Relaxed surfaces of MoTe2 (P21/m)

Miller indices refer to the conventional cell with roughly a = 6.3 Å, b = 3.5 Å, c = 14.9 Å, beta = 92.1°. A slab's termination, or an adsorbate's site, needn't be the most stable one. Unless it was free, the lattice is the bulk crystal's, which may come from another functional.

A (001) slab (4 Mo and 8 Te atoms), relaxed in RPBE with the first 4 atoms held:
12
Lattice="3.4928 0 0 0 6.3206 0 0 0 25.8157" pbc="T T F"
Te 2.62 3.037 10.826
Te 0.873 6.151 11.442
Te 0.873 2.679 14.369
Te 2.62 5.863 14.99
Te 2.62 0.821 7.263
Te 0.873 3.938 7.854
Mo 0.873 1.465 9.245
Mo 2.62 5.509 9.452
Mo 2.62 2.021 16.357
Mo 0.873 4.298 16.572
Te 0.873 0.454 17.959
Te 2.62 3.65 18.551

A (001) slab with H added as an adsorbate (1 H, 8 Mo and 16 Te atoms), relaxed in RPBE with the first 16 atoms held:
25
Lattice="-6.9857 0 0 -3.4928 -6.3206 0 0 0 25.8157" pbc="T T F"
Te -7.859 -2.67 6.014
Te -4.366 -2.67 6.014
Te -9.605 -5.867 6.607
Te -6.112 -5.867 6.607
Mo -6.112 -2.023 7.994
Mo -2.62 -2.023 7.994
Mo -7.859 -4.3 8.208
Mo -4.366 -4.3 8.208
Te -4.366 -0.457 9.575
Te -0.873 -0.457 9.575
Te -6.112 -3.642 10.196
Te -2.62 -3.642 10.196
Te -6.112 -0.17 13.124
Te -2.62 -0.17 13.124
Te -7.859 -3.284 13.74
Te -4.366 -3.284 13.74
Mo -4.479 -0.816 15.139
Mo -0.76 -0.816 15.139
Mo -9.606 -4.868 15.322
Mo -6.112 -4.871 15.322
Te -2.62 -2.366 16.478
Te -6.113 -2.403 16.771
Te -7.866 -5.512 17.308
Te -4.359 -5.513 17.309
H -2.621 -2.167 18.175

A (001) slab with H added as an adsorbate (1 H, 8 Mo and 16 Te atoms), relaxed in RPBE with the first 16 atoms held:
25
Lattice="-6.9857 0 0 -3.4928 -6.3206 0 0 0 25.8157" pbc="T T F"
Te -7.859 -2.67 6.014
Te -4.366 -2.67 6.014
Te -9.605 -5.867 6.607
Te -6.112 -5.867 6.607
Mo -6.112 -2.023 7.994
Mo -2.62 -2.023 7.994
Mo -7.859 -4.3 8.208
Mo -4.366 -4.3 8.208
Te -4.366 -0.457 9.575
Te -0.873 -0.457 9.575
Te -6.112 -3.642 10.196
Te -2.62 -3.642 10.196
Te -6.112 -0.17 13.124
Te -2.62 -0.17 13.124
Te -7.859 -3.284 13.74
Te -4.366 -3.284 13.74
Mo -4.366 -0.862 15.143
Mo -0.873 -0.809 15.118
Mo -9.431 -4.843 15.349
Mo -6.287 -4.843 15.349
H -7.859 -4.108 15.957
Te -6.127 -2.392 16.746
Te -2.605 -2.392 16.746
Te -4.366 -5.449 17.222
Te -7.859 -5.776 17.455

A (001) slab with H added as an adsorbate (1 H, 8 Mo and 16 Te atoms), relaxed in RPBE with the first 16 atoms held:
25
Lattice="-6.9857 0 0 -3.4928 -6.3206 0 0 0 25.8157" pbc="T T F"
Te -7.859 -5.499 6.013
Te -4.366 -5.499 6.013
Te -6.112 -2.382 6.604
Te -2.62 -2.382 6.604
Mo -9.605 -4.855 7.995
Mo -6.112 -4.855 7.995
Mo -4.366 -0.812 8.202
Mo -0.873 -0.812 8.202
Te -7.859 -3.284 9.576
Te -4.366 -3.284 9.576
Te -6.112 -0.17 10.192
Te -2.62 -0.17 10.192
Te -6.112 -3.642 13.119
Te -2.62 -3.642 13.119
Te -4.366 -0.457 13.74
Te -0.873 -0.457 13.74
Mo -7.81 -4.333 15.145
Mo -4.415 -4.333 15.145
Mo -6.112 -2.02 15.308
Mo -2.62 -1.988 15.328
H -2.62 -3.756 15.698
Te -9.605 -5.923 16.762
Te -6.112 -5.881 16.759
Te -7.826 -2.655 17.323
Te -4.399 -2.655 17.323

A (001) slab with OH added as an adsorbate (1 H, 8 Mo, 1 O and 16 Te atoms), relaxed in RPBE with the first 16 atoms held:
26
Lattice="-6.9857 0 0 -3.4928 -6.3206 0 0 0 25.8157" pbc="T T F"
Te -7.859 -2.67 6.014
Te -4.366 -2.67 6.014
Te -9.605 -5.867 6.607
Te -6.112 -5.867 6.607
Mo -6.112 -2.023 7.994
Mo -2.62 -2.023 7.994
Mo -7.859 -4.3 8.208
Mo -4.366 -4.3 8.208
Te -4.366 -0.457 9.575
Te -0.873 -0.457 9.575
Te -6.112 -3.642 10.196
Te -2.62 -3.642 10.196
Te -6.112 -0.17 13.124
Te -2.62 -0.17 13.124
Te -7.859 -3.284 13.74
Te -4.366 -3.284 13.74
Mo -4.377 -0.797 15.122
Mo -0.863 -0.81 15.131
Mo -6.067 -4.888 15.338
Mo -9.639 -4.842 15.303
Te -6.101 -2.42 16.464
Te -2.62 -2.378 16.709
Te -7.868 -5.5 17.289
Te -4.344 -5.532 17.328
O -6.094 -2.461 18.51
H -5.952 -1.55 18.832

A (001) slab with C added as an adsorbate (1 C, 8 Mo and 16 Te atoms), relaxed in RPBE with the first 16 atoms held:
25
Lattice="-6.9857 0 0 -3.4928 -6.3206 0 0 0 25.8157" pbc="T T F"
Te -7.859 -5.499 6.013
Te -4.366 -5.499 6.013
Te -6.112 -2.382 6.604
Te -2.62 -2.382 6.604
Mo -9.605 -4.855 7.995
Mo -6.112 -4.855 7.995
Mo -4.366 -0.812 8.202
Mo -0.873 -0.812 8.202
Te -7.859 -3.284 9.576
Te -4.366 -3.284 9.576
Te -6.112 -0.17 10.192
Te -2.62 -0.17 10.192
Te -6.112 -3.642 13.119
Te -2.62 -3.642 13.119
Te -4.366 -0.457 13.74
Te -0.873 -0.457 13.74
Mo -7.703 -4.4 15.22
Mo -4.522 -4.4 15.22
C -2.62 -4.176 15.331
Mo -6.112 -2.003 15.308
Mo -2.62 -2.014 15.338
Te -9.605 -5.967 16.89
Te -6.112 -5.945 16.925
Te -7.805 -2.647 17.348
Te -4.42 -2.647 17.348

A (001) slab (6 Mo and 12 Te atoms), relaxed in r2SCAN+rVV10:
18
Lattice="3.4928 0 0 0 6.3206 0 0 0 32.8537" pbc="T T F"
Te 0.873 2.65 7.28
Te 2.62 5.853 7.859
Mo 2.62 2.01 9.227
Mo 0.873 4.29 9.43
Te 0.873 0.448 10.778
Te 2.62 3.644 11.382
Te 2.62 0.175 14.373
Te 0.873 3.289 14.977
Mo 0.873 0.809 16.327
Mo 2.62 4.856 16.527
Te 2.62 2.377 17.877
Te 0.873 5.491 18.481
Te 0.873 2.022 21.472
Te 2.62 5.217 22.076
Mo 2.62 1.376 23.423
Mo 0.873 3.655 23.626
Te 0.873 6.133 24.995
Te 2.62 3.015 25.574

A (001) slab with Te12 beyond the crystal's formula (12 Mo and 36 Te atoms), relaxed in r2SCAN+rVV10:
48
Lattice="6.9857 0 0 3.4928 6.3206 0 0 0 45.8054" pbc="T T F"
Te 1.71 2.025 8.085
Te 5.574 3.015 8.84
Te 3.071 4.312 8.94
Te 7.386 5.546 10.264
Te 1.431 0.594 10.412
Te 5.245 1.519 11.175
Te 2.898 3.69 13.742
Te 6.403 3.695 13.772
Te 1.148 0.469 14.337
Te 4.656 0.464 14.378
Mo 4.639 4.315 15.705
Mo 8.156 4.316 15.718
Mo 2.894 2.039 15.899
Mo 6.399 2.045 15.915
Te 6.393 5.882 17.254
Te 9.893 5.881 17.267
Te 4.644 2.684 17.857
Te 8.146 2.679 17.866
Te 8.141 6.145 20.85
Te 4.649 6.144 20.851
Te 2.903 3.033 21.452
Te 6.396 3.032 21.451
Mo 6.395 5.511 22.805
Mo 9.887 5.511 22.804
Mo 1.157 1.464 23.002
Mo 4.65 1.464 23.002
Te 4.649 3.943 24.354
Te 8.142 3.943 24.355
Te 2.903 0.83 24.956
Te 6.396 0.831 24.956
Te 2.911 4.288 27.94
Te 6.394 4.283 27.948
Te 4.656 1.086 28.539
Te 1.157 1.086 28.552
Mo 4.646 4.928 29.906
Mo 8.15 4.922 29.891
Mo 2.919 2.651 30.089
Mo 6.387 2.652 30.1
Te 2.913 0.183 31.428
Te 6.39 0.177 31.468
Te 8.151 3.27 32.034
Te 4.648 3.278 32.064
Te 7.04 5.47 34.632
Te 6.721 0.081 35.388
Te 2.201 1.446 35.541
Te 4.869 2.683 36.863
Te 7.375 3.979 36.969
Te 3.508 4.97 37.715
